Relaxed point defects in BaGeN2 (Cmce)

Each is one defect in a periodic cell, named by the atoms that it adds and removes. Nearby atoms may have rearranged, and its site needn't be the most stable one. Unless it was free, the lattice is the bulk crystal's, which may come from another functional.

Ge in place of one N atom (Ba12Ge13N23, charge -2, atomic moments summing to 0.6 μB), loosely relaxed in r2SCAN:
48
Lattice="5.8067 0 -7.7011 -2.9034 -5.9334 -7.7011 -2.9034 5.9334 -7.7011" pbc="T T T"
Ge 0.034 -1.045 -20.407
Ge -0.181 1.211 -20.029
N 0.095 -1.824 -18.71
Ge -0.064 0.781 -17.75
N 1.495 1.734 -17.194
N -1.509 1.875 -17.085
Ge -2.891 0.79 -16.486
N -2.79 -1.085 -16.196
Ba -0.048 -2.042 -16.063
Ba 2.916 -3.749 -15.105
Ba 0.05 2.057 -14.755
N 2.992 1.202 -14.667
N -3.053 1.196 -14.621
Ge -2.948 -0.671 -14.318
Ge 2.913 -0.636 -14.315
N -4.307 -1.742 -13.67
N 1.44 4.156 -13.604
N -1.48 -1.413 -13.455
N 1.437 -1.376 -13.496
Ge -0.02 -0.598 -12.677
N -0.037 1.241 -12.232
Ba -0.207 -3.734 -12.102
Ba -2.842 2.125 -12.065
Ba 2.878 1.772 -12.042
Ba -3.022 -2.04 -11.052
Ba 2.885 -1.932 -10.978
Ba 0.105 3.954 -11.04
N 0.004 -1.143 -10.831
Ge -0.024 0.695 -10.404
N -1.457 -4.46 -9.69
N 4.347 1.378 -9.607
N -1.453 1.54 -9.617
N 1.419 1.464 -9.551
Ge 2.874 0.64 -8.765
Ge -2.912 0.746 -8.812
N -2.951 -1.13 -8.483
N 2.874 -1.2 -8.404
Ba 0.084 -1.944 -8.259
Ba -2.935 3.925 -8.307
Ba -0.062 2.05 -7.138
N 2.916 1.164 -6.936
Ge 2.977 -0.7 -6.544
N -1.433 -1.468 -5.836
N 1.485 -1.466 -5.741
Ge 0.004 -0.656 -5.006
N -0.031 1.19 -4.583
N -0.005 -1.203 -3.172
Ge -0.005 0.63 -2.751

One N vacancy (Ba32Ge32N63, charge +1), relaxed in r2SCAN:
127
Lattice="11.6134 0 -7.7011 11.6134 0 7.7011 0 -11.8669 -7.7011" pbc="T T T"
N 11.633 -10.677 -12.283
Ba 8.706 -9.854 -12.104
Ba 14.541 -9.874 -12.066
Ba 11.566 -8.032 -10.894
Ge 5.8 -11.216 -10.431
Ge 11.613 -11.224 -10.433
Ge 17.419 -11.213 -10.433
N 4.345 -10.395 -9.627
N 7.253 -10.389 -9.629
N 10.16 -10.393 -9.633
N 13.057 -10.392 -9.622
N 15.959 -10.387 -9.642
N 18.866 -10.387 -9.629
N 10.149 -4.453 -9.605
N 13.05 -4.473 -9.619
Ge 2.893 -11.227 -8.826
Ge 8.706 -11.214 -8.828
Ge 14.512 -11.21 -8.823
Ge 20.314 -11.213 -8.826
Ge 11.595 -5.284 -8.807
N 17.454 -7.161 -8.428
N 5.769 -7.146 -8.439
N 11.583 -7.144 -8.405
Ba 14.501 -7.975 -8.256
Ba 11.611 -2.056 -8.253
Ba 8.658 -7.982 -8.23
Ba 5.798 -9.855 -7.156
Ba 17.422 -9.843 -7.159
Ba 14.509 -3.905 -7.168
Ba 11.603 -9.843 -7.144
Ba 8.689 -3.902 -7.146
N 2.873 -10.679 -6.977
N 8.701 -10.676 -6.983
N 14.524 -10.664 -6.984
N 20.329 -10.674 -6.981
N 11.6 -4.751 -6.963
Ge 5.715 -6.603 -6.598
Ge 11.588 -6.606 -6.563
Ge 17.463 -6.608 -6.586
N 4.186 -7.412 -5.849
N 10.117 -7.426 -5.771
N 13.059 -7.43 -5.779
N 16 -7.426 -5.785
N 18.962 -7.41 -5.812
N 7.256 -1.489 -5.775
N 10.157 -1.486 -5.779
N 13.06 -1.504 -5.778
N 7.155 -7.411 -5.745
Ge 2.732 -6.561 -5.056
Ge 8.654 -6.608 -4.971
Ge 14.529 -6.607 -4.994
Ge 20.403 -6.602 -4.96
Ge 11.615 -0.673 -4.976
N 5.792 -10.674 -4.577
N 11.597 -10.665 -4.574
N 17.42 -10.676 -4.575
N 8.692 -4.754 -4.565
N 14.517 -4.751 -4.595
N 2.863 -4.728 -4.591
N 20.356 -4.75 -4.57
Ba 8.697 -9.843 -4.399
Ba 14.516 -9.844 -4.413
Ba 5.792 -3.904 -4.408
Ba 11.609 -3.904 -4.39
Ba 17.429 -3.902 -4.411
Ba 5.768 -7.975 -3.305
Ba 11.616 -7.976 -3.301
Ba 17.461 -7.983 -3.327
Ba 8.696 -2.055 -3.307
Ba 14.509 -2.056 -3.304
N 2.714 -7.171 -3.227
N 14.532 -7.144 -3.152
N 8.662 -7.162 -3.129
N 20.348 -7.146 -3.119
N 5.8 -1.207 -3.127
N 11.606 -1.21 -3.128
N 17.417 -1.201 -3.13
Ge 2.846 -5.31 -2.765
Ge 14.521 -5.284 -2.75
Ge 11.607 -11.211 -2.735
Ge 8.69 -5.305 -2.725
Ge 20.326 -5.284 -2.721
N 4.339 -4.567 -1.97
N 15.968 -4.453 -1.952
N 10.16 -10.387 -1.918
N 13.062 -10.394 -1.935
N 10.164 -4.568 -1.887
N 7.252 -4.451 -1.928
N 13.067 -4.471 -1.94
N 18.865 -4.477 -1.929
Ge 5.814 -5.303 -1.131
Ge 11.658 -5.309 -1.092
Ge 17.404 -5.284 -1.135
Ba 14.552 -8.034 -0.664
N 2.9 -1.212 -0.728
N 8.707 -1.205 -0.73
N 14.516 -1.198 -0.727
N 20.316 -1.201 -0.728
Ba 8.736 -7.974 -0.551
N 11.79 -7.17 -0.63
Ba 17.428 -2.047 -0.553
Ba 5.811 -2.054 -0.549
Ba 11.618 -2.047 -0.545
Ba 11.577 -9.875 0.507
Ba 14.525 -3.87 0.528
Ba 8.714 -3.905 0.552
N 5.812 -4.754 0.71
N 17.376 -4.75 0.713
N 11.643 -4.728 0.734
Ge 2.892 -0.674 1.119
Ge 8.705 -0.667 1.117
Ge 14.516 -0.656 1.12
Ge 20.318 -0.667 1.119
Ge 11.773 -6.561 1.199
N 4.351 -1.486 1.921
N 7.252 -1.488 1.919
N 10.157 -1.485 1.921
N 13.061 -1.467 1.922
N 15.964 -1.485 1.921
N 10.317 -7.412 1.991
Ge 5.802 -0.667 2.725
Ge 11.605 -0.656 2.724
Ge 17.416 -0.667 2.727
Ba 11.594 -3.87 3.316
Ba 8.692 -2.048 4.397
Ba 14.503 -2.047 4.388
N 11.605 -1.199 4.571
